Relaxed structures from a DFT study of interstitial C next to interstitial H in SiC (P63mc)

They can include metastable forms and reference structures, such as a clean host or a free molecule. Learned potentials proposed many of the starting structures, and made any amorphous part.

A periodic cell (C201HSi200, charge +1), relaxed in r2SCAN:
402
Lattice="15.3894 0 0 -7.6947 13.3276 0 0 0 20.1543" pbc="T T T"
Si 12.311 0.001 0
Si -1.54 2.666 0.001
Si 10.773 2.666 -0.001
Si -3.078 5.331 0.001
Si -0.001 5.331 0
Si 3.076 5.331 0
Si 6.153 5.331 -0.001
Si 9.233 5.331 0
Si 1.537 7.995 0
Si 4.615 7.996 0.002
Si 7.693 7.996 0
Si 3.076 10.661 -0.001
Si 6.154 10.661 0
C 3.063 0 1.871
C 12.307 0 1.889
C 15.382 -0.001 1.885
C 1.534 2.665 1.887
C 4.609 2.665 1.88
C 7.691 2.664 1.883
C 10.77 2.664 1.888
C 13.846 2.665 1.891
C -0.003 5.329 1.889
C 3.074 5.33 1.889
C 6.151 5.329 1.888
C 9.231 5.328 1.889
C 12.308 5.328 1.891
C -1.543 7.993 1.887
C 1.535 7.994 1.889
C 4.613 7.995 1.891
C 7.69 7.994 1.889
C 10.768 7.991 1.885
C -3.085 10.65 1.871
C -0.005 10.656 1.88
C 3.074 10.659 1.888
C 6.15 10.66 1.889
C 9.227 10.659 1.883
C -1.549 13.322 1.876
C 1.535 13.326 1.883
Si -0.005 1.775 2.517
Si 3.071 1.774 2.509
Si 6.147 1.776 2.497
Si 9.23 1.775 2.51
Si 12.307 1.776 2.519
Si -1.542 4.441 2.52
Si 1.535 4.441 2.518
Si 4.612 4.441 2.515
Si 7.69 4.442 2.511
Si 10.769 4.44 2.519
Si -3.082 7.105 2.517
Si -0.004 7.106 2.518
Si 3.074 7.106 2.519
Si 6.151 7.106 2.519
Si 9.229 7.105 2.516
Si -4.626 9.767 2.508
Si -1.545 9.77 2.509
Si 1.534 9.771 2.515
Si 4.612 9.771 2.519
Si 7.688 9.77 2.516
Si -6.166 12.435 2.508
Si -3.102 12.426 2.48
Si -0.006 12.432 2.497
Si 3.074 12.436 2.511
Si 6.15 12.437 2.516
C -0.006 1.774 4.414
C 3.07 1.771 4.408
C 6.142 1.769 4.389
C 9.227 1.774 4.408
C 12.305 1.775 4.418
C -1.543 4.441 4.417
C 1.535 4.44 4.415
C 4.612 4.439 4.414
C 7.688 4.442 4.409
C 10.767 4.438 4.418
C -3.084 7.105 4.414
C -0.005 7.106 4.415
C 3.073 7.106 4.416
C 6.149 7.103 4.417
C 9.225 7.103 4.411
C -4.633 9.762 4.403
C -1.548 9.77 4.408
C 1.533 9.772 4.414
C 4.609 9.771 4.417
C 7.684 9.768 4.412
C -6.175 12.432 4.403
C -3.125 12.412 4.354
C -0.014 12.431 4.389
C 3.073 12.434 4.409
C 6.147 12.435 4.411
Si -1.598 13.294 4.934
Si 1.533 2.663 5.034
Si 4.609 2.661 5.026
Si 7.683 2.666 5.006
Si 10.766 2.662 5.039
Si 13.846 2.664 5.037
Si -0.003 5.329 5.036
Si 3.073 5.329 5.036
Si 6.149 5.327 5.037
Si 9.228 5.33 5.032
Si 12.308 5.329 5.037
Si -1.545 7.993 5.034
Si 1.534 7.994 5.036
Si 4.611 7.994 5.037
Si 7.688 7.993 5.035
Si 10.763 7.99 5.031
Si -3.099 10.649 5.013
Si -0.008 10.659 5.026
Si 3.071 10.659 5.037
Si 6.149 10.659 5.035
Si 9.222 10.656 5.028
Si -4.639 13.316 5.013
Si 1.533 13.318 5.006
Si 4.612 13.324 5.032
Si 7.684 13.324 5.031
C -1.653 13.262 6.776
C 7.675 2.65 6.907
C 1.536 2.663 6.925
C 4.612 2.659 6.926
C 10.766 2.662 6.942
C 13.848 2.664 6.929
C -0.001 5.331 6.927
C 3.077 5.329 6.928
C 6.154 5.324 6.933
C 9.226 5.33 6.923
C 12.309 5.33 6.929
C -1.543 7.996 6.925
C 1.536 7.997 6.928
C 4.613 7.995 6.929
C 7.689 7.994 6.926
C 10.762 7.989 6.921
C -3.106 10.642 6.906
C -0.008 10.662 6.926
C 3.07 10.665 6.933
C 6.15 10.659 6.926
C 9.221 10.655 6.92
C -4.649 13.314 6.906
C 1.515 13.319 6.907
C 4.612 13.322 6.923
C 7.683 13.323 6.921
Si 7.56 0.811 7.287
Si 1.523 0.885 7.548
Si 4.576 0.871 7.512
Si -3.089 8.874 7.548
Si -4.635 11.541 7.544
Si -1.575 11.525 7.512
Si 10.78 0.88 7.556
Si 13.85 0.887 7.556
Si 6.155 3.546 7.557
Si 0.001 3.555 7.557
Si 3.075 3.552 7.555
Si 9.229 3.565 7.556
Si 12.316 3.557 7.561
Si -1.538 6.22 7.557
Si 1.539 6.22 7.557
Si 4.615 6.218 7.557
Si 7.692 6.221 7.558
Si 10.771 6.221 7.556
Si -0.003 8.884 7.555
Si 3.075 8.885 7.557
Si 6.153 8.884 7.557
Si 9.227 8.881 7.554
Si 4.617 11.548 7.558
Si 7.688 11.547 7.554
Si 1.531 11.554 7.557
H 8.982 1.632 8.712
C 7.276 0.647 9.1
C 1.533 0.892 9.446
C 4.558 0.887 9.427
C -3.078 8.879 9.446
C -4.625 11.546 9.445
C -1.57 11.501 9.427
C 10.907 0.893 9.469
C 13.892 0.896 9.454
C 8.372 1.28 9.543
C 6.189 3.548 9.471
C 0.017 3.562 9.453
C 3.093 3.556 9.452
C 12.344 3.573 9.457
C 9.305 3.669 9.469
C -1.524 6.23 9.453
C 1.548 6.225 9.454
C 4.622 6.222 9.455
C 7.701 6.233 9.458
C 10.799 6.252 9.454
C 0.009 8.898 9.452
C 3.082 8.889 9.455
C 6.159 8.887 9.455
C 9.235 8.887 9.453
C 1.55 11.583 9.471
C 4.632 11.55 9.458
C 7.697 11.552 9.453
Si 0.016 0 10.079
Si -1.514 2.673 10.08
Si 1.549 2.669 10.075
Si 4.624 2.662 10.079
Si 10.828 2.698 10.096
Si -3.059 5.35 10.08
Si 0.011 5.338 10.077
Si 3.083 5.334 10.079
Si 6.16 5.352 10.086
Si 9.27 5.41 10.093
Si -4.609 8.011 10.079
Si -1.531 8.005 10.075
Si 1.544 8 10.079
Si 4.623 8 10.08
Si 7.696 8.008 10.081
Si -3.103 10.633 10.072
Si 0.001 10.671 10.079
Si 3.098 10.656 10.086
Si 6.166 10.659 10.081
Si 9.23 10.66 10.076
Si -1.724 13.221 10.099
Si -4.654 13.321 10.072
Si 4.703 13.32 10.093
Si 7.784 2.912 10.224
Si 1.797 13.282 10.224
C 0.013 0.002 11.969
C 3.083 0.002 11.962
C 6.167 0.007 11.957
C -1.527 2.67 11.969
C 1.548 2.669 11.964
C 4.625 2.668 11.964
C 7.71 2.706 12.043
C 10.788 2.675 11.979
C -3.068 5.34 11.969
C 0.008 5.336 11.966
C 3.085 5.334 11.967
C 6.164 5.341 11.975
C 9.245 5.355 11.983
C -4.609 8.007 11.969
C -1.532 8.003 11.964
C 1.545 8.002 11.967
C 4.622 8 11.968
C 7.701 8.004 11.971
C -6.151 10.665 11.967
C -3.074 10.666 11.962
C 0.005 10.669 11.964
C 3.09 10.664 11.975
C 6.164 10.664 11.971
C 1.581 13.321 12.043
C 4.642 13.326 11.983
Si 0.011 1.78 12.6
Si 3.082 1.78 12.598
Si 6.157 1.79 12.604
Si 9.261 1.793 12.633
Si 12.331 1.78 12.609
Si -1.529 4.449 12.6
Si 1.546 4.446 12.598
Si 4.622 4.45 12.601
Si 7.704 4.489 12.648
Si 10.785 4.459 12.609
Si -3.07 7.117 12.6
Si 0.006 7.112 12.598
Si 3.083 7.112 12.6
Si 6.16 7.119 12.605
Si 9.243 7.127 12.611
Si -4.613 9.779 12.602
Si -1.535 9.776 12.598
Si 1.547 9.775 12.601
Si 4.629 9.772 12.605
Si 7.701 9.778 12.603
Si -6.15 12.44 12.602
Si -3.081 12.438 12.607
Si 0.011 12.434 12.604
Si 3.122 12.424 12.648
Si 6.177 12.438 12.611
C 0.007 1.779 14.494
C 3.084 1.78 14.491
C 6.163 1.78 14.493
C 9.245 1.784 14.512
C 12.32 1.78 14.501
C -1.533 4.446 14.494
C 1.544 4.446 14.492
C 4.624 4.446 14.494
C 10.779 4.449 14.501
C 7.702 4.46 14.522
C -3.073 7.113 14.494
C 0.005 7.112 14.492
C 3.083 7.111 14.493
C 6.16 7.114 14.498
C 9.24 7.118 14.502
C -4.611 9.779 14.494
C -1.534 9.778 14.491
C 1.545 9.778 14.494
C 4.624 9.775 14.498
C 7.7 9.777 14.497
C -6.149 12.442 14.494
C -3.072 12.443 14.493
C 0.006 12.445 14.493
C 3.096 12.437 14.522
C 6.167 12.44 14.502
Si 0.008 0.003 15.121
Si 3.082 0.004 15.118
Si 6.161 0.004 15.12
Si 9.243 0.002 15.127
Si 12.327 0.003 15.132
Si -1.53 2.67 15.121
Si 1.544 2.669 15.117
Si 4.621 2.669 15.118
Si 7.701 2.673 15.127
Si 10.785 2.673 15.129
Si -3.07 5.337 15.121
Si 0.006 5.335 15.117
Si 3.082 5.334 15.118
Si 6.156 5.341 15.13
Si 9.244 5.344 15.132
Si -4.61 8.003 15.121
Si -1.533 8 15.117
Si 1.543 7.999 15.118
Si 4.62 7.999 15.122
Si 7.699 8.002 15.124
Si -6.151 10.665 15.119
Si -3.073 10.664 15.118
Si 0.005 10.664 15.118
Si 3.086 10.658 15.13
Si 6.163 10.663 15.124
C 0.003 0.002 17.007
C 3.08 0.002 17.003
C 6.159 0.002 17.004
C 9.237 0.001 17.01
C 12.318 0.003 17.014
C -1.535 2.668 17.007
C 1.542 2.668 17.003
C 4.619 2.668 17.004
C 7.697 2.669 17.01
C 10.778 2.669 17.012
C -3.074 5.334 17.007
C 0.003 5.333 17.005
C 3.08 5.333 17.005
C 6.156 5.335 17.013
C 9.239 5.336 17.014
C -4.614 7.999 17.007
C -1.536 7.998 17.003
C 1.542 7.998 17.005
C 4.618 7.998 17.009
C 7.696 7.999 17.009
C -6.154 10.663 17.005
C -3.075 10.664 17.003
C 0.003 10.664 17.004
C 3.081 10.661 17.013
C 6.158 10.663 17.009
Si 1.54 0.892 17.634
Si 4.618 0.891 17.633
Si 7.697 0.89 17.637
Si 10.777 0.891 17.64
Si 13.855 0.892 17.64
Si 0.003 3.557 17.636
Si 3.079 3.556 17.634
Si 6.156 3.557 17.638
Si 9.237 3.557 17.64
Si 12.317 3.557 17.64
Si -1.535 6.221 17.636
Si 1.541 6.221 17.636
Si 4.616 6.222 17.64
Si 7.696 6.222 17.641
Si 10.777 6.222 17.64
Si -3.075 8.885 17.634
Si 0.002 8.885 17.634
Si 3.079 8.884 17.64
Si 6.157 8.886 17.64
Si 9.236 8.886 17.637
Si -4.616 11.552 17.633
Si -1.537 11.551 17.633
Si 1.541 11.55 17.638
Si 4.62 11.551 17.641
Si 7.697 11.552 17.637
C 1.535 0.891 19.525
C 4.614 0.889 19.525
C 7.693 0.888 19.528
C 10.772 0.889 19.532
C 13.849 0.89 19.533
C -0.001 3.555 19.531
C 3.075 3.555 19.528
C 6.154 3.554 19.53
C 9.234 3.554 19.532
C 12.312 3.555 19.533
C -1.539 6.219 19.531
C 1.538 6.219 19.531
C 4.615 6.22 19.534
C 7.694 6.219 19.534
C 10.773 6.218 19.533
C -3.079 8.881 19.525
C -0.001 8.883 19.528
C 3.077 8.884 19.534
C 6.154 8.885 19.534
C 9.232 8.884 19.531
C -4.619 11.55 19.525
C -1.54 11.548 19.525
C 1.538 11.55 19.53
C 4.616 11.551 19.534
C 7.693 11.551 19.531
Si 3.071 0.001 20.142
Si 9.233 0 20.149
Si 4.613 2.666 20.147
Si 7.693 2.665 20.149
Si -3.081 10.656 20.142
Si -0.002 10.659 20.147
Si 9.231 10.661 20.149
Si -1.543 13.326 20.144
Si 15.387 0.001 20.151
Si 1.537 2.666 20.151
Si -1.54 7.995 20.151
Si 10.772 7.995 20.151

A periodic cell (C201HSi200, net moment 1 μB), relaxed in r2SCAN:
402
Lattice="15.3894 0 0 -7.6947 13.3276 0 0 0 20.1543" pbc="T T T"
Si 12.31 0.001 0
Si -1.54 2.667 0.002
Si 10.773 2.666 0
Si -3.078 5.331 0.002
Si -0.001 5.331 0.001
Si 3.076 5.331 0
Si 6.153 5.331 0
Si 9.233 5.33 0
Si 1.537 7.996 0
Si 4.615 7.996 0.003
Si 7.693 7.996 0.001
Si 3.076 10.661 0
Si 6.153 10.662 0.001
C 3.063 0 1.87
C 9.23 -0.001 1.882
C 12.307 0 1.888
C 15.382 0 1.885
C 1.534 2.665 1.887
C 4.609 2.665 1.88
C 7.691 2.664 1.882
C 10.77 2.665 1.888
C 13.847 2.665 1.891
C -0.003 5.33 1.89
C 3.074 5.33 1.89
C 6.151 5.329 1.888
C 9.231 5.328 1.888
C 12.309 5.329 1.891
C -1.543 7.994 1.887
C 1.535 7.995 1.89
C 4.613 7.995 1.892
C 7.689 7.993 1.889
C 10.768 7.991 1.885
C -3.086 10.65 1.87
C -0.005 10.657 1.88
C 3.073 10.66 1.888
C 6.15 10.66 1.889
C 9.226 10.659 1.882
C -1.549 13.322 1.876
Si -0.005 1.776 2.519
Si 3.072 1.774 2.512
Si 6.148 1.776 2.502
Si 9.23 1.776 2.513
Si 12.307 1.776 2.521
Si -1.542 4.442 2.522
Si 1.535 4.441 2.52
Si 4.612 4.44 2.518
Si 7.69 4.442 2.514
Si 10.769 4.44 2.521
Si -3.082 7.106 2.519
Si -0.004 7.107 2.52
Si 3.073 7.106 2.521
Si 6.151 7.105 2.521
Si 9.228 7.105 2.517
Si -4.626 9.767 2.509
Si -1.545 9.771 2.512
Si 1.534 9.772 2.518
Si 4.611 9.772 2.521
Si 7.688 9.77 2.517
Si -6.166 12.436 2.509
Si -3.102 12.426 2.482
Si -0.005 12.434 2.502
Si 3.074 12.437 2.514
Si 6.15 12.437 2.517
C -0.006 1.774 4.414
C 3.071 1.771 4.409
C 6.144 1.77 4.391
C 9.23 1.775 4.407
C 12.306 1.776 4.418
C -1.542 4.441 4.417
C 1.535 4.44 4.415
C 4.612 4.437 4.415
C 7.688 4.442 4.407
C 10.768 4.44 4.418
C -3.084 7.106 4.414
C -0.005 7.107 4.415
C 3.072 7.106 4.417
C 6.148 7.103 4.418
C 9.225 7.103 4.411
C -4.634 9.762 4.402
C -1.548 9.772 4.409
C 1.531 9.773 4.415
C 4.608 9.771 4.418
C 7.683 9.768 4.411
C -6.175 12.431 4.402
C -3.126 12.412 4.352
C -0.012 12.434 4.391
C 3.074 12.435 4.407
C 6.146 12.435 4.411
Si -1.598 13.294 4.942
Si 1.535 2.662 5.037
Si 4.613 2.658 5.033
Si 7.687 2.666 5.017
Si 10.766 2.663 5.045
Si 13.847 2.664 5.04
Si -0.003 5.33 5.039
Si 3.074 5.328 5.039
Si 6.151 5.325 5.042
Si 9.227 5.329 5.036
Si 12.308 5.33 5.04
Si -1.545 7.996 5.037
Si 1.534 7.996 5.039
Si 4.611 7.994 5.04
Si 7.687 7.992 5.037
Si 10.762 7.991 5.033
Si -3.1 10.651 5.018
Si -0.009 10.663 5.033
Si 3.07 10.662 5.042
Si 6.147 10.659 5.037
Si 9.221 10.655 5.03
Si -4.638 13.315 5.018
Si 1.535 13.322 5.017
Si 4.611 13.324 5.036
Si 7.684 13.323 5.033
C -1.661 13.258 6.772
C 9.215 0 6.904
C -1.538 2.665 6.93
C 1.537 2.662 6.927
C 4.615 2.656 6.929
C 7.685 2.651 6.904
C 10.771 2.665 6.942
C -3.078 5.333 6.93
C 0.001 5.332 6.928
C 3.077 5.328 6.928
C 6.155 5.32 6.935
C 9.228 5.332 6.923
C -1.543 7.998 6.927
C 1.536 7.999 6.929
C 4.612 7.994 6.93
C 7.687 7.992 6.926
C 10.761 7.99 6.921
C -3.109 10.641 6.907
C -0.01 10.666 6.929
C 3.067 10.668 6.935
C 6.148 10.659 6.926
C 9.217 10.653 6.919
C -4.652 13.313 6.907
C 4.614 13.324 6.923
C 7.682 13.322 6.921
Si 7.551 0.806 7.329
Si 4.579 0.866 7.525
Si -4.637 11.54 7.547
Si -1.578 11.531 7.525
Si 1.523 0.882 7.55
Si 10.778 0.883 7.566
Si 13.85 0.887 7.558
Si 3.08 3.549 7.558
Si 6.165 3.533 7.565
Si 0.003 3.555 7.558
Si 9.231 3.563 7.566
Si 12.317 3.558 7.563
Si -1.537 6.223 7.558
Si 1.54 6.221 7.558
Si 4.618 6.215 7.559
Si 7.693 6.218 7.56
Si 10.77 6.221 7.558
Si -3.092 8.875 7.55
Si -0.004 8.89 7.558
Si 3.074 8.889 7.559
Si 6.151 8.883 7.558
Si 9.225 8.88 7.555
Si 7.685 11.547 7.555
Si 1.525 11.571 7.565
Si 4.614 11.551 7.56
H 8.967 1.624 8.739
C 7.228 0.62 9.07
C 1.522 0.89 9.448
C 4.52 0.872 9.433
C -3.085 8.871 9.448
C -4.637 11.539 9.448
C -1.602 11.476 9.433
C 10.935 0.9 9.471
C 13.9 0.897 9.455
C 6.196 3.541 9.473
C 0.02 3.564 9.454
C 3.096 3.554 9.453
C 12.351 3.577 9.458
C 9.324 3.69 9.471
C -1.521 6.233 9.454
C 1.55 6.226 9.454
C 4.624 6.22 9.456
C 7.702 6.232 9.459
C 10.804 6.259 9.455
C 0.008 8.901 9.453
C 3.081 8.892 9.456
C 6.157 8.886 9.456
C 9.231 8.884 9.454
C 7.692 11.55 9.454
C 1.547 11.593 9.473
C 4.631 11.552 9.459
C 8.358 1.272 9.575
Si 0.013 -0.001 10.079
Si 12.402 -0.001 10.091
Si 4.631 2.647 10.072
Si -1.511 2.673 10.078
Si 1.551 2.666 10.074
Si 10.828 2.698 10.09
Si 0.013 5.339 10.076
Si 3.086 5.331 10.077
Si 6.165 5.339 10.083
Si -3.058 5.352 10.078
Si 9.277 5.411 10.091
Si -4.611 8.009 10.079
Si -1.533 8.008 10.074
Si 1.543 8.005 10.077
Si 4.62 7.999 10.079
Si 7.694 8.003 10.081
Si -3.114 10.623 10.072
Si -0.01 10.685 10.072
Si 3.088 10.667 10.083
Si 6.16 10.659 10.081
Si 9.223 10.657 10.076
Si -1.729 13.219 10.064
Si -4.669 13.317 10.072
Si 7.81 2.88 10.201
Si 1.782 13.321 10.201
C 6.164 0.005 11.944
C 0.011 0 11.971
C -1.525 2.67 11.969
C 1.548 2.668 11.964
C 4.625 2.665 11.962
C 7.713 2.713 12.042
C 10.79 2.676 11.978
C -3.067 5.341 11.969
C 0.009 5.337 11.966
C 3.085 5.334 11.966
C 6.164 5.34 11.975
C 9.246 5.357 11.985
C -4.611 8.007 11.971
C -1.533 8.005 11.964
C 1.544 8.003 11.966
C 4.621 8 11.968
C 7.699 8.003 11.972
C -6.155 10.663 11.969
C -3.08 10.663 11.965
C 0.003 10.67 11.962
C 3.089 10.665 11.975
C 6.162 10.664 11.972
C -4.618 13.326 11.965
C 1.589 13.32 12.042
C 4.645 13.326 11.985
Si 0.011 1.779 12.598
Si 3.084 1.777 12.594
Si 6.164 1.788 12.59
Si 9.258 1.792 12.625
Si 12.33 1.78 12.606
Si -1.53 4.449 12.598
Si 1.546 4.445 12.596
Si 4.624 4.446 12.597
Si 7.705 4.483 12.642
Si 10.783 4.458 12.606
Si -3.072 7.118 12.598
Si 0.006 7.114 12.596
Si 3.082 7.111 12.597
Si 6.159 7.116 12.603
Si 9.242 7.126 12.611
Si -4.616 9.779 12.603
Si -1.536 9.78 12.594
Si 1.545 9.779 12.597
Si 4.625 9.773 12.603
Si 7.698 9.776 12.603
Si -6.151 12.438 12.603
Si -3.078 12.44 12.598
Si 0.013 12.442 12.59
Si 3.118 12.429 12.642
Si 6.174 12.438 12.611
C 0.007 1.779 14.494
C 3.084 1.779 14.49
C 6.164 1.78 14.489
C 9.246 1.785 14.511
C 12.321 1.78 14.501
C -1.533 4.447 14.494
C 1.544 4.445 14.491
C 4.624 4.445 14.493
C 7.702 4.462 14.522
C 10.779 4.45 14.501
C -3.073 7.114 14.494
C 0.004 7.112 14.491
C 3.082 7.111 14.493
C 6.159 7.114 14.498
C 9.239 7.119 14.503
C -4.613 9.779 14.496
C -1.534 9.779 14.49
C 1.544 9.779 14.493
C 4.623 9.775 14.498
C 7.699 9.777 14.498
C -6.15 12.441 14.496
C -3.072 12.443 14.49
C 0.006 12.446 14.489
C 3.098 12.437 14.522
C 6.167 12.439 14.503
Si 0.008 0.003 15.121
Si 3.083 0.003 15.114
Si 6.162 0.004 15.114
Si 9.243 0.003 15.121
Si 12.326 0.003 15.13
Si -1.531 2.67 15.119
Si 1.545 2.669 15.114
Si 4.623 2.668 15.113
Si 7.701 2.673 15.121
Si 10.784 2.673 15.126
Si -3.071 5.337 15.119
Si 0.005 5.335 15.115
Si 3.082 5.334 15.115
Si 6.157 5.34 15.127
Si 9.243 5.343 15.13
Si -4.611 8.003 15.121
Si -1.534 8.001 15.114
Si 1.543 8 15.115
Si 4.62 7.999 15.12
Si 7.698 8.002 15.123
Si -6.153 10.665 15.12
Si -3.073 10.666 15.114
Si 0.004 10.667 15.113
Si 3.086 10.66 15.127
Si 6.161 10.663 15.123
C 0.003 0.002 17.007
C 3.08 0.002 17.002
C 6.159 0.002 17.002
C 9.237 0.001 17.008
C 12.318 0.003 17.014
C -1.535 2.669 17.007
C 1.542 2.668 17.003
C 4.62 2.668 17.002
C 7.697 2.669 17.008
C 10.778 2.669 17.011
C -3.074 5.334 17.007
C 0.003 5.334 17.004
C 3.08 5.333 17.005
C 6.155 5.335 17.012
C 9.239 5.336 17.014
C -4.614 7.999 17.007
C -1.536 7.999 17.003
C 1.541 7.998 17.005
C 4.618 7.998 17.008
C 7.695 7.999 17.01
C -6.155 10.663 17.007
C -3.076 10.664 17.002
C 0.003 10.665 17.002
C 3.08 10.661 17.012
C 6.157 10.663 17.01
Si 1.54 0.892 17.633
Si 4.619 0.891 17.631
Si 7.697 0.89 17.634
Si 10.776 0.891 17.638
Si 13.855 0.892 17.64
Si 0.003 3.557 17.636
Si 3.08 3.556 17.633
Si 6.157 3.556 17.636
Si 9.237 3.557 17.638
Si 12.316 3.557 17.639
Si -1.536 6.222 17.636
Si 1.541 6.221 17.635
Si 4.616 6.222 17.64
Si 7.696 6.222 17.64
Si 10.777 6.222 17.64
Si -3.075 8.886 17.633
Si 0.002 8.887 17.633
Si 3.079 8.885 17.64
Si 6.156 8.886 17.64
Si 9.235 8.886 17.637
Si -4.616 11.552 17.632
Si -1.537 11.552 17.631
Si 1.541 11.551 17.636
Si 4.619 11.552 17.64
Si 7.696 11.552 17.637
C 1.535 0.891 19.525
C 4.614 0.889 19.524
C 7.693 0.888 19.527
C 10.772 0.89 19.531
C 13.849 0.891 19.533
C -0.001 3.555 19.531
C 3.076 3.555 19.528
C 6.154 3.554 19.53
C 9.234 3.554 19.531
C 12.312 3.555 19.533
C -1.539 6.219 19.531
C 1.538 6.22 19.531
C 4.615 6.22 19.534
C 7.694 6.219 19.534
C 10.773 6.219 19.533
C -3.079 8.881 19.525
C -0.001 8.884 19.528
C 3.077 8.884 19.534
C 6.154 8.885 19.534
C 9.232 8.884 19.531
C -4.619 11.55 19.525
C -1.54 11.549 19.524
C 1.538 11.55 19.53
C 4.615 11.551 19.534
C 7.692 11.551 19.531
Si 3.071 0.002 20.142
Si 6.152 -0.001 20.145
Si 9.232 0 20.15
Si 4.613 2.666 20.148
Si 7.694 2.665 20.15
Si -3.08 10.657 20.142
Si -0.002 10.66 20.148
Si 9.231 10.661 20.15
Si 15.387 0.001 20.152
Si 1.537 2.666 20.152
Si -1.54 7.996 20.152
Si 10.772 7.995 20.152
